Relaxed structures: R-3m RbHoS2(11-20) on Fd-3m Si(100)

2 cells of RbHoS2(11-20) on 7 of Si(100), with [2-201] along [01-3]; the film is strained by +1.2% and −3.7% in the plane and +1.6% along its normal. The learned potential PET-MAD placed the film on the substrate, for up to three pairs of terminations. DFT then relaxed up to 6 Å on each side of the interface, with the rest of the substrate held and the rest of the film rigid, and the same atoms of each slab alone.

The interface (14 H, 18 Ho, 18 Rb, 36 S and 119 Si atoms), relaxed in r2SCAN+rVV10:
205
Lattice="3.8403 7.6806 0 -11.5209 3.8403 0 0 0 56" pbc="T T F"
H -1.918 1.659 7.066
H -9.598 5.5 7.066
H -5.758 5.5 7.066
H -1.918 5.5 7.066
H 1.923 5.5 7.066
H -5.758 9.34 7.066
H -1.918 9.34 7.066
H -9.606 3.691 8.216
H -5.766 3.69 8.216
H -1.926 3.691 8.216
H -9.606 7.531 8.216
H -5.766 7.531 8.216
H -1.926 7.531 8.216
H 1.915 7.531 8.216
Si -5.761 2.223 8.439
Si -1.92 2.223 8.439
Si -9.601 6.063 8.439
Si -5.761 6.063 8.439
Si -1.92 6.063 8.439
Si 1.92 6.063 8.439
Si -5.761 9.904 8.439
Si -3.842 1.895 9.731
Si -0.001 1.895 9.731
Si -7.682 5.736 9.731
Si -3.842 5.736 9.731
Si -0.001 5.736 9.731
Si -7.682 9.576 9.731
Si -3.842 9.576 9.731
Si -7.68 3.818 11.087
Si -3.84 3.818 11.087
Si 0 3.818 11.087
Si -7.68 7.658 11.087
Si -3.84 7.658 11.087
Si 0 7.658 11.087
Si -7.68 11.498 11.087
Si -9.601 3.842 12.443
Si -5.761 3.842 12.443
Si -1.921 3.842 12.443
Si 1.92 3.842 12.443
Si -5.761 7.683 12.443
Si -1.921 7.683 12.443
Si 1.92 7.683 12.443
Si -5.76 1.92 13.798
Si -1.92 1.92 13.798
Si -9.601 5.76 13.798
Si -5.76 5.76 13.798
Si -1.92 5.76 13.798
Si 1.92 5.76 13.798
Si -5.76 9.601 13.798
Si -3.84 1.92 15.155
Si 0 1.92 15.155
Si -7.681 5.76 15.155
Si -3.84 5.76 15.155
Si 0 5.76 15.155
Si -7.681 9.601 15.155
Si -3.84 9.601 15.155
Si 0 0 16.513
Si -7.681 3.84 16.513
Si -3.84 3.84 16.513
Si 0 3.84 16.513
Si -7.681 7.681 16.513
Si -3.84 7.681 16.513
Si 0 7.681 16.513
Si -9.601 3.84 17.871
Si -5.76 3.84 17.871
Si -1.92 3.84 17.871
Si 1.92 3.84 17.871
Si -5.76 7.681 17.871
Si -1.92 7.681 17.871
Si 1.92 7.681 17.871
Si -5.76 1.92 19.229
Si -1.92 1.92 19.229
Si -9.601 5.76 19.229
Si -5.76 5.76 19.229
Si -1.92 5.76 19.229
Si 1.92 5.76 19.229
Si -5.76 9.601 19.229
Si -3.84 1.92 20.586
Si 0 1.92 20.586
Si -7.681 5.76 20.586
Si -3.84 5.76 20.586
Si 0 5.76 20.586
Si -7.681 9.601 20.586
Si -3.84 9.601 20.586
Si 0 0 21.944
Si -7.681 3.84 21.944
Si -3.84 3.84 21.944
Si 0 3.84 21.944
Si -7.681 7.681 21.944
Si -3.84 7.681 21.944
Si 0 7.681 21.944
Si -9.601 3.84 23.302
Si -5.76 3.84 23.302
Si -1.92 3.84 23.302
Si 1.92 3.84 23.302
Si -5.76 7.681 23.302
Si -1.92 7.681 23.302
Si 1.92 7.681 23.302
Si -5.76 1.92 24.66
Si -1.92 1.92 24.66
Si -9.601 5.76 24.66
Si -5.76 5.76 24.66
Si -1.92 5.76 24.66
Si 1.92 5.76 24.66
Si -5.76 9.601 24.66
Si 0.008 1.862 25.992
Si -7.681 5.814 26.007
Si -3.835 5.752 26.04
Si 0 5.778 26.01
Si -7.687 9.495 26.002
Si -3.834 9.615 26.043
Si -3.859 1.974 26.065
Si 0.045 3.805 27.288
Si -7.677 11.406 27.286
Si -7.667 3.927 27.357
Si -3.777 7.676 27.409
Si -0.055 7.708 27.382
Si -3.821 3.892 27.513
Si -7.703 7.645 27.498
Si 1.923 7.604 28.612
Si -9.64 3.868 28.669
Si -1.763 3.849 28.779
Si 1.826 3.822 28.812
Si -5.811 3.992 28.85
Si -5.704 7.685 28.781
Si -1.884 7.489 28.907
Si -2.774 9.558 29.241
Si -1.245 1.811 29.845
Si -4.998 9.656 29.852
Si -10.322 5.649 30.044
Si -0.785 5.597 30.101
Si 1.646 5.836 30.113
Si -5.2 5.9 30.171
S -2.136 1.449 31.916
S -5.187 10.149 32.025
Rb -5.343 1.953 32.085
Ho -11.375 3.835 32.105
S -1.076 4.834 32.221
S -6.079 6.591 32.214
Rb -9.141 7.522 32.329
Ho -3.502 5.829 32.393
Rb -7.489 4.541 34.02
Rb 0.378 6.898 33.965
Ho -5.608 8.522 34.148
S 0.798 1.657 34.164
Ho -1.581 2.947 34.161
S -4.109 4.002 34.198
S -3.035 7.621 34.23
S -8.033 9.79 34.206
S -2.251 1.191 36.166
Rb -5.512 1.938 36.239
Ho -11.283 3.815 36.202
S -1.066 4.665 36.194
Ho -3.587 5.763 36.24
S -6.117 6.822 36.201
Rb -9.361 7.648 36.193
S -4.969 10.309 36.18
S 0.837 1.712 38.237
Ho -1.679 2.87 38.237
S -4.198 4.032 38.237
Rb -7.441 4.792 38.237
Rb 0.239 6.713 38.237
S -3.004 7.473 38.237
Ho -5.519 8.63 38.237
S -8.038 9.792 38.237
S -2.278 1.151 40.28
Rb -5.521 1.912 40.28
Ho -11.28 3.83 40.279
S -1.083 4.593 40.28
Ho -3.599 5.75 40.279
S -6.118 6.912 40.28
Rb -9.361 7.673 40.28
S -4.924 10.353 40.28
S 0.837 1.712 42.322
Ho -1.679 2.87 42.322
S -4.198 4.032 42.322
Rb -7.441 4.792 42.322
Rb 0.239 6.713 42.322
S -3.004 7.473 42.322
Ho -5.519 8.63 42.322
S -8.038 9.792 42.322
Rb -5.517 1.909 44.333
Ho -11.28 3.831 44.33
Ho -3.599 5.751 44.33
Rb -9.357 7.67 44.333
S -2.244 1.135 44.398
S -1.116 4.608 44.398
S -6.085 6.895 44.398
S -4.956 10.368 44.398
S 0.876 1.831 46.397
S -4.235 3.913 46.401
S -2.965 7.591 46.397
S -8.075 9.673 46.401
Rb -7.439 4.791 46.528
Rb 0.242 6.712 46.528
Ho -1.678 2.872 46.579
Ho -5.518 8.633 46.579
Ho -11.276 3.831 48.114
Ho -3.596 5.751 48.114
S -2.099 1.027 48.549
S -5.939 6.788 48.549
S -1.252 4.714 48.552
S -5.092 10.475 48.552
Rb -5.522 1.908 48.852
Rb -9.363 7.668 48.852

The strained slab of R-3m RbHoS2(11-20) alone (18 Ho, 18 Rb and 36 S atoms), relaxed in r2SCAN+rVV10:
72
Lattice="3.8403 7.6806 0 -11.5209 3.8403 0 0 0 30.24" pbc="T T F"
Rb -5.555 1.895 6.572
Rb -9.391 7.654 6.572
S -2.106 1.007 6.9
S -1.293 4.69 6.9
S -5.946 6.768 6.9
S -5.133 10.452 6.901
Ho -11.3 3.809 7.352
Ho -3.62 5.729 7.352
Ho -1.702 2.848 8.845
Ho -5.54 8.609 8.845
Rb -7.462 4.771 8.904
Rb 0.22 6.688 8.903
S 0.844 1.797 9.039
S -4.246 3.902 9.039
S -2.996 7.557 9.039
S -8.085 9.663 9.039
S -2.257 1.122 11.021
S -1.146 4.576 11.022
S -6.097 6.883 11.021
S -4.985 10.337 11.022
Rb -5.539 1.888 11.082
Ho -11.301 3.809 11.102
Ho -3.621 5.729 11.102
Rb -9.382 7.651 11.082
S 0.815 1.691 13.08
Ho -1.701 2.848 13.079
S -4.22 4.01 13.08
Rb -7.463 4.771 13.08
Rb 0.217 6.691 13.08
S -3.025 7.451 13.08
Ho -5.541 8.608 13.079
S -8.06 9.771 13.08
S -2.3 1.13 15.123
Rb -5.543 1.891 15.122
Ho -11.301 3.808 15.122
S -1.105 4.571 15.123
Ho -3.621 5.728 15.122
S -6.14 6.89 15.123
Rb -9.383 7.651 15.122
S -4.946 10.331 15.123
S 0.815 1.691 17.165
Ho -1.701 2.848 17.165
S -4.22 4.01 17.165
Rb -7.463 4.771 17.165
Rb 0.217 6.691 17.165
S -3.025 7.451 17.165
Ho -5.541 8.608 17.165
S -8.06 9.771 17.165
S -2.266 1.113 19.241
Rb -5.539 1.887 19.176
Ho -11.302 3.809 19.173
S -1.138 4.586 19.241
Ho -3.621 5.729 19.173
S -6.107 6.873 19.241
Rb -9.379 7.648 19.176
S -4.978 10.347 19.241
S 0.854 1.809 21.24
S -4.257 3.891 21.244
S -2.987 7.57 21.24
S -8.097 9.652 21.244
Ho -1.7 2.851 21.422
Rb -7.461 4.77 21.371
Rb 0.22 6.69 21.371
Ho -5.54 8.611 21.422
Ho -11.298 3.809 22.956
Ho -3.617 5.729 22.956
S -2.121 1.006 23.392
S -1.274 4.693 23.395
S -5.961 6.766 23.392
S -5.114 10.453 23.395
Rb -5.544 1.886 23.695
Rb -9.384 7.646 23.695
